Relaxed structures: Fd-3m LaNi2(111) on Im-3m W(111)

3 cells of LaNi2(111) on 4 of W(111), with [11-2] along [10-1]; the film is strained by +0.2% and +0.2% in the plane and −0.2% along its normal. The learned potential PET-MAD placed the film on the substrate, for up to three pairs of terminations. DFT then relaxed up to 6 Å on each side of the interface, with the rest of the substrate held and the rest of the film rigid, and the same atoms of each slab alone.

The interface (18 La, 36 Ni and 52 W atoms), relaxed in r2SCAN+rVV10:
106
Lattice="8.9346 0 0 -4.4673 7.7376 0 0 0 38.4" pbc="T T F"
W -2.229 3.865 7.226
W 2.238 3.865 7.226
W -4.463 7.734 7.226
W 0.005 7.734 7.226
W 2.24 1.286 7.956
W 6.708 1.286 7.956
W 0.007 5.154 7.956
W 4.474 5.154 7.956
W 0.004 2.573 8.743
W 4.471 2.573 8.743
W -2.229 6.442 8.743
W 2.238 6.442 8.743
W -2.23 3.867 9.713
W 2.238 3.867 9.713
W -4.463 7.735 9.713
W 0.004 7.735 9.713
W 2.237 1.288 10.629
W 6.704 1.288 10.629
W 0.003 5.157 10.629
W 4.47 5.157 10.629
W 0.002 2.579 11.539
W 4.469 2.579 11.539
W -2.232 6.447 11.539
W 2.235 6.447 11.539
W 0 0 12.462
W 4.467 0 12.462
W -2.234 3.869 12.462
W 2.234 3.869 12.462
W 2.239 1.287 13.379
W 6.703 1.285 13.391
W 0.007 5.158 13.39
W 4.467 5.157 13.389
W 0.004 2.582 14.267
W 4.471 2.575 14.274
W -2.225 6.442 14.268
W 2.234 6.443 14.294
W 4.467 0.001 15.206
W 2.241 3.862 15.205
W 6.702 3.864 15.185
W -4.463 7.733 15.19
W 2.251 1.28 16.091
W 6.708 1.252 16.111
W 0.04 5.166 16.125
W 4.455 5.158 16.11
W -0.003 2.6 16.979
W 4.487 2.579 17.013
W -2.207 6.421 16.984
W 2.228 6.434 17.062
W -2.206 3.871 17.734
W 0.158 0.076 17.786
W 4.371 0.04 17.89
W 2.243 3.733 17.878
Ni 3.384 1.934 19.314
Ni 0.927 2.004 19.314
Ni -2.246 7.53 19.344
La 6.744 1.258 19.383
La 4.471 5.183 19.38
La 0.006 5.132 19.56
Ni -0.17 7.69 20.846
Ni 2.108 3.723 20.892
Ni 2.021 1.219 21.292
Ni -0.141 2.554 21.424
Ni -2.332 6.347 21.445
Ni 6.616 3.866 21.477
Ni 2.063 6.354 21.501
Ni 6.572 1.154 21.816
Ni 4.335 5.155 21.817
La 4.232 2.461 22.177
La 8.887 0 22.664
La -0.045 5.036 22.836
Ni 1.386 2.466 23.486
Ni 5.928 5.118 23.585
Ni 1.348 7.573 23.595
La -1.517 7.728 23.95
La 7.206 2.536 24.092
La 2.92 4.983 24.071
Ni 0.641 1.179 25.591
Ni 5.112 1.177 25.593
Ni 2.87 2.469 25.587
Ni 0.645 3.756 25.593
Ni 5.108 3.758 25.591
Ni -1.597 5.048 25.587
Ni 0.641 6.337 25.591
Ni 5.112 6.335 25.593
Ni 2.87 7.627 25.587
La 7.344 2.467 27.152
La 2.877 5.046 27.152
La -1.591 7.625 27.152
Ni 4.366 2.468 27.651
Ni -0.101 5.048 27.651
Ni 4.366 7.627 27.651
La 1.389 2.467 28.155
La 5.856 5.046 28.155
La 1.389 7.625 28.155
Ni 3.638 1.197 29.738
Ni 8.105 1.161 29.739
Ni 5.836 2.466 29.739
Ni 3.638 3.74 29.739
Ni -0.829 3.776 29.738
Ni 1.369 5.045 29.739
Ni -0.829 6.319 29.739
Ni 3.638 6.356 29.738
Ni -3.098 7.624 29.739
La 1.394 2.469 31.259
La 5.862 5.049 31.259
La 1.394 7.628 31.259

The strained slab of Fd-3m LaNi2(111) alone (18 La and 36 Ni atoms), relaxed in r2SCAN+rVV10:
54
Lattice="8.9346 0 0 -4.4673 7.7376 0 0 0 25.6" pbc="T T F"
La 5.256 0.423 6.741
La 3.122 4.306 6.665
Ni 1.782 2.37 7.261
La -0.922 4.522 7.285
Ni 2.857 0.176 7.391
La -4.415 7.717 8.093
Ni 4.215 2.346 8.175
Ni 2.033 6.37 8.89
Ni 6.452 3.567 9.008
Ni 4.464 4.899 9.002
Ni -2.264 6.117 9.03
Ni 6.437 1.148 9.09
Ni -0.018 2.586 9.051
Ni 2.13 3.821 9.174
Ni -0.164 7.593 9.225
Ni 2.205 1.371 9.347
La -0.018 5.013 10.642
La 4.38 2.54 10.854
Ni 5.989 4.916 11.167
Ni 1.267 7.619 11.206
Ni 1.453 2.564 11.287
La 3.232 5.676 11.366
La 7.658 1.988 11.473
La -2.034 7.552 11.532
Ni 0.65 1.157 13.262
Ni 5.121 1.156 13.265
Ni 2.88 2.448 13.259
Ni 0.654 3.735 13.265
Ni 5.117 3.737 13.262
Ni -1.588 5.027 13.259
Ni 0.65 6.316 13.262
Ni 5.122 6.314 13.265
Ni 2.88 7.606 13.259
La 7.354 2.446 14.823
La 2.886 5.025 14.823
La -1.581 7.604 14.823
Ni 4.375 2.447 15.323
Ni -0.092 5.026 15.323
Ni 4.375 7.606 15.323
La 1.399 2.446 15.827
La 5.866 5.025 15.827
La 1.399 7.604 15.827
Ni 8.115 1.14 17.41
Ni 3.648 1.176 17.409
Ni 5.846 2.444 17.41
Ni 3.647 3.719 17.41
Ni -0.82 3.755 17.409
Ni 1.378 5.024 17.41
Ni -0.82 6.298 17.41
Ni 3.648 6.335 17.409
Ni -3.089 7.603 17.41
La 1.404 2.448 18.931
La 5.871 5.027 18.931
La 1.404 7.606 18.931
